Relaxed structures from a DFT study of SiHF3 adsorbed on Si-terminated Mo3Si(110)

They can include metastable forms and reference structures, such as a clean host or a free molecule. Learned potentials proposed many of the starting structures, and made any amorphous part.

A slab (F3HMo48Si25), relaxed in rev-vdW-DF2 with the first 32 atoms held:
77
Lattice="11.9807 0 0 -3.9936 11.2955 0 0 0 22.5" pbc="T T F"
Si 5.99 0 6
Si 9.984 1.412 6
Si 1.997 2.824 6
Si 5.99 4.236 6
Si -1.997 5.648 6
Si 1.997 7.06 6
Si 5.99 8.472 6
Si -1.997 9.884 6
Mo 0.499 0.706 6.865
Mo 3.494 0.706 6.865
Mo -0.499 3.53 6.865
Mo 8.486 3.53 6.865
Mo 4.493 6.354 6.865
Mo 7.488 6.354 6.865
Mo 0.499 9.178 6.865
Mo 3.494 9.178 6.865
Mo 7.987 0.706 7.729
Mo 5.99 2.118 7.729
Mo 3.994 3.53 7.729
Mo 1.997 4.942 7.729
Mo 0 6.354 7.729
Mo -1.997 7.766 7.729
Mo 7.987 9.178 7.729
Mo 5.99 10.589 7.729
Mo 1.498 2.118 8.594
Mo 10.483 2.118 8.594
Mo 6.489 4.942 8.594
Mo 9.485 4.942 8.594
Mo 2.496 7.766 8.594
Mo 5.491 7.766 8.594
Mo -1.498 10.589 8.594
Mo 1.498 10.589 8.594
Si 0.009 0.009 9.428
Si 3.987 1.405 9.441
Si 7.986 2.837 9.44
Si -0.007 4.225 9.434
Si 7.979 7.054 9.427
Si 0.018 8.48 9.445
Si 3.979 9.874 9.435
Si 4.003 5.652 9.454
Mo 9.419 0.62 10.312
Mo 6.528 0.802 10.32
Mo 5.407 3.46 10.329
Mo 2.565 3.603 10.302
Mo 1.476 6.253 10.321
Mo -1.433 6.446 10.313
Mo -2.551 9.095 10.317
Mo 6.551 9.267 10.317
Mo -0.021 2.099 11.144
Mo 8 4.961 11.143
Mo 1.995 0.7 11.165
Mo 9.976 3.53 11.151
Mo 5.994 6.373 11.159
Mo 4.006 7.783 11.16
Mo 1.999 9.178 11.17
Mo 0.001 10.588 11.17
Mo 7.533 2.201 12.097
Mo 0.418 4.863 12.06
Mo 8.443 7.709 12.107
Mo -0.448 7.823 12.116
Mo 4.452 10.538 12.115
Mo 7.535 10.659 12.096
Mo 4.412 2.017 12.156
Mo 3.591 5.012 12.319
Si 1.981 2.909 12.618
Si 6.049 0.064 12.689
Si 9.928 1.35 12.684
Si 6.011 4.208 12.66
Si -1.958 5.718 12.684
Si 1.955 6.985 12.685
Si 6.035 8.54 12.692
Si -2.038 9.815 12.692
H 3.314 5.556 13.992
F 4.309 2.308 14.516
Si 3.852 3.933 14.578
F 2.579 3.806 15.554
F 4.998 4.498 15.557

A slab (F3HMo48Si25), relaxed in rev-vdW-DF2 with the first 32 atoms held:
77
Lattice="11.9807 0 0 -3.9936 11.2955 0 0 0 22.5" pbc="T T F"
Si 5.99 0 6
Si 9.984 1.412 6
Si 1.997 2.824 6
Si 5.99 4.236 6
Si -1.997 5.648 6
Si 1.997 7.06 6
Si 5.99 8.472 6
Si -1.997 9.884 6
Mo 0.499 0.706 6.865
Mo 3.494 0.706 6.865
Mo -0.499 3.53 6.865
Mo 8.486 3.53 6.865
Mo 4.493 6.354 6.865
Mo 7.488 6.354 6.865
Mo 0.499 9.178 6.865
Mo 3.494 9.178 6.865
Mo 7.987 0.706 7.729
Mo 5.99 2.118 7.729
Mo 3.994 3.53 7.729
Mo 1.997 4.942 7.729
Mo 0 6.354 7.729
Mo -1.997 7.766 7.729
Mo 7.987 9.178 7.729
Mo 5.99 10.589 7.729
Mo 1.498 2.118 8.594
Mo 10.483 2.118 8.594
Mo 6.489 4.942 8.594
Mo 9.485 4.942 8.594
Mo 2.496 7.766 8.594
Mo 5.491 7.766 8.594
Mo -1.498 10.589 8.594
Mo 1.498 10.589 8.594
Si 0.006 0.014 9.432
Si 3.986 1.401 9.448
Si 7.995 2.837 9.435
Si 0.001 4.219 9.442
Si 4.003 5.659 9.435
Si 7.978 7.047 9.427
Si 0.011 8.482 9.432
Si 3.978 9.879 9.442
Mo 9.423 0.621 10.316
Mo 6.511 0.805 10.324
Mo 5.43 3.444 10.295
Mo 2.583 3.583 10.324
Mo 1.438 6.267 10.316
Mo -1.433 6.438 10.316
Mo -2.563 9.083 10.313
Mo 6.547 9.266 10.316
Mo 1.988 0.687 11.151
Mo 0.005 2.117 11.169
Mo 9.996 3.535 11.16
Mo 7.999 4.954 11.157
Mo 5.998 6.369 11.157
Mo 3.994 7.778 11.16
Mo 1.994 9.182 11.169
Mo -0.015 10.575 11.151
Mo 7.554 2.204 12.06
Mo 0.469 4.877 12.116
Mo 3.554 5.033 12.06
Mo 8.443 7.704 12.101
Mo -0.457 7.828 12.111
Mo 4.442 10.539 12.116
Mo 7.532 10.65 12.111
Mo 4.412 2.003 12.329
Si 5.939 4.164 12.642
Si 6.028 0.062 12.698
Si 9.941 1.35 12.686
Si 2.043 2.88 12.698
Si -1.938 5.714 12.687
Si 1.952 6.999 12.686
Si 6.033 8.549 12.687
Si -2.041 9.821 12.684
H 4.884 2.671 13.882
Si 3.956 1.358 14.743
F 3.024 0.042 14.909
F 5.24 0.981 15.642
F 3.173 2.444 15.643

A slab (F3HMo48Si25), relaxed in rev-vdW-DF2 with the first 32 atoms held:
77
Lattice="11.9807 0 0 -3.9936 11.2955 0 0 0 22.5" pbc="T T F"
Si 5.99 0 6
Si 9.984 1.412 6
Si 1.997 2.824 6
Si 5.99 4.236 6
Si -1.997 5.648 6
Si 1.997 7.06 6
Si 5.99 8.472 6
Si -1.997 9.884 6
Mo 0.499 0.706 6.865
Mo 3.494 0.706 6.865
Mo -0.499 3.53 6.865
Mo 8.486 3.53 6.865
Mo 4.493 6.354 6.865
Mo 7.488 6.354 6.865
Mo 0.499 9.178 6.865
Mo 3.494 9.178 6.865
Mo 7.987 0.706 7.729
Mo 5.99 2.118 7.729
Mo 3.994 3.53 7.729
Mo 1.997 4.942 7.729
Mo 0 6.354 7.729
Mo -1.997 7.766 7.729
Mo 7.987 9.178 7.729
Mo 5.99 10.589 7.729
Mo 1.498 2.118 8.594
Mo 10.483 2.118 8.594
Mo 6.489 4.942 8.594
Mo 9.485 4.942 8.594
Mo 2.496 7.766 8.594
Mo 5.491 7.766 8.594
Mo -1.498 10.589 8.594
Mo 1.498 10.589 8.594
Si 0.008 0.013 9.435
Si 3.995 1.395 9.442
Si 7.996 2.835 9.435
Si -0.009 4.223 9.427
Si 4.005 5.658 9.432
Si 7.971 7.055 9.442
Si 0.006 8.486 9.432
Si 3.986 9.873 9.448
Mo 9.424 0.62 10.295
Mo 6.576 0.758 10.324
Mo 5.431 3.443 10.316
Mo 2.56 3.614 10.316
Mo 1.431 6.26 10.313
Mo -1.44 6.442 10.316
Mo -2.558 9.092 10.316
Mo 6.511 9.276 10.323
Mo 2.009 0.711 11.159
Mo 0.011 2.13 11.157
Mo 9.991 3.545 11.157
Mo 7.987 4.955 11.159
Mo 5.987 6.358 11.169
Mo 3.979 7.751 11.151
Mo 1.987 9.159 11.151
Mo 0.005 10.588 11.169
Mo 4.463 2.053 12.116
Mo 7.547 2.209 12.061
Mo 0.456 4.88 12.101
Mo 3.537 5.003 12.111
Mo 8.435 7.715 12.117
Mo -0.455 7.826 12.111
Mo 7.553 10.675 12.06
Mo 4.412 10.474 12.328
Si 9.931 1.34 12.642
Si 6.038 0.056 12.698
Si 2.055 2.889 12.687
Si 5.945 4.175 12.686
Si -1.954 5.725 12.688
Si 1.953 6.997 12.684
Si 6.029 8.532 12.697
Si -2.04 9.821 12.686
H 4.893 11.142 13.879
Si 3.962 9.829 14.744
F 3.021 8.52 14.91
F 5.249 9.438 15.634
F 3.194 10.918 15.652

A slab (F3HMo48Si25), relaxed in rev-vdW-DF2 with the first 32 atoms held:
77
Lattice="11.9807 0 0 -3.9936 11.2955 0 0 0 22.5" pbc="T T F"
Si 5.99 0 6
Si 9.984 1.412 6
Si 1.997 2.824 6
Si 5.99 4.236 6
Si -1.997 5.648 6
Si 1.997 7.06 6
Si 5.99 8.472 6
Si -1.997 9.884 6
Mo 0.499 0.706 6.865
Mo 3.494 0.706 6.865
Mo -0.499 3.53 6.865
Mo 8.486 3.53 6.865
Mo 4.493 6.354 6.865
Mo 7.488 6.354 6.865
Mo 0.499 9.178 6.865
Mo 3.494 9.178 6.865
Mo 7.987 0.706 7.729
Mo 5.99 2.118 7.729
Mo 3.994 3.53 7.729
Mo 1.997 4.942 7.729
Mo 0 6.354 7.729
Mo -1.997 7.766 7.729
Mo 7.987 9.178 7.729
Mo 5.99 10.589 7.729
Mo 1.498 2.118 8.594
Mo 10.483 2.118 8.594
Mo 6.489 4.942 8.594
Mo 9.485 4.942 8.594
Mo 2.496 7.766 8.594
Mo 5.491 7.766 8.594
Mo -1.498 10.589 8.594
Mo 1.498 10.589 8.594
Si 3.99 1.395 9.435
Si 8 2.827 9.44
Si -0.003 4.227 9.427
Si 3.999 5.659 9.427
Si 7.979 7.049 9.434
Si 0.001 8.492 9.445
Si 3.989 9.875 9.441
Si 0.001 0.01 9.454
Mo 9.447 0.603 10.329
Mo 6.567 0.774 10.32
Mo 5.432 3.439 10.312
Mo 2.56 3.618 10.317
Mo 1.438 6.275 10.317
Mo -1.432 6.445 10.313
Mo -2.584 9.123 10.321
Mo 6.535 9.267 10.301
Mo 9.997 3.549 11.143
Mo 5.979 6.328 11.144
Mo 2.009 0.724 11.16
Mo 0.017 2.127 11.159
Mo 7.99 4.934 11.151
Mo 3.988 7.762 11.165
Mo 1.995 9.178 11.17
Mo 0 10.591 11.17
Mo 4.458 2.062 12.115
Mo 7.551 2.188 12.097
Mo 0.46 4.882 12.107
Mo 3.544 5.009 12.096
Mo 8.439 7.663 12.06
Mo -0.463 7.833 12.116
Mo 4.425 10.48 12.156
Mo 7.521 10.704 12.32
Si 6.076 8.485 12.618
Si 6.031 0.077 12.689
Si 9.951 1.422 12.66
Si 2.046 2.889 12.692
Si 5.951 4.162 12.684
Si -1.944 5.707 12.684
Si 1.946 6.998 12.692
Si -2.054 9.82 12.685
H 8.131 10.623 13.99
F 4.735 10.481 14.518
Si 6.419 10.592 14.579
F 10.566 0.564 15.558
F 6.725 9.349 15.555
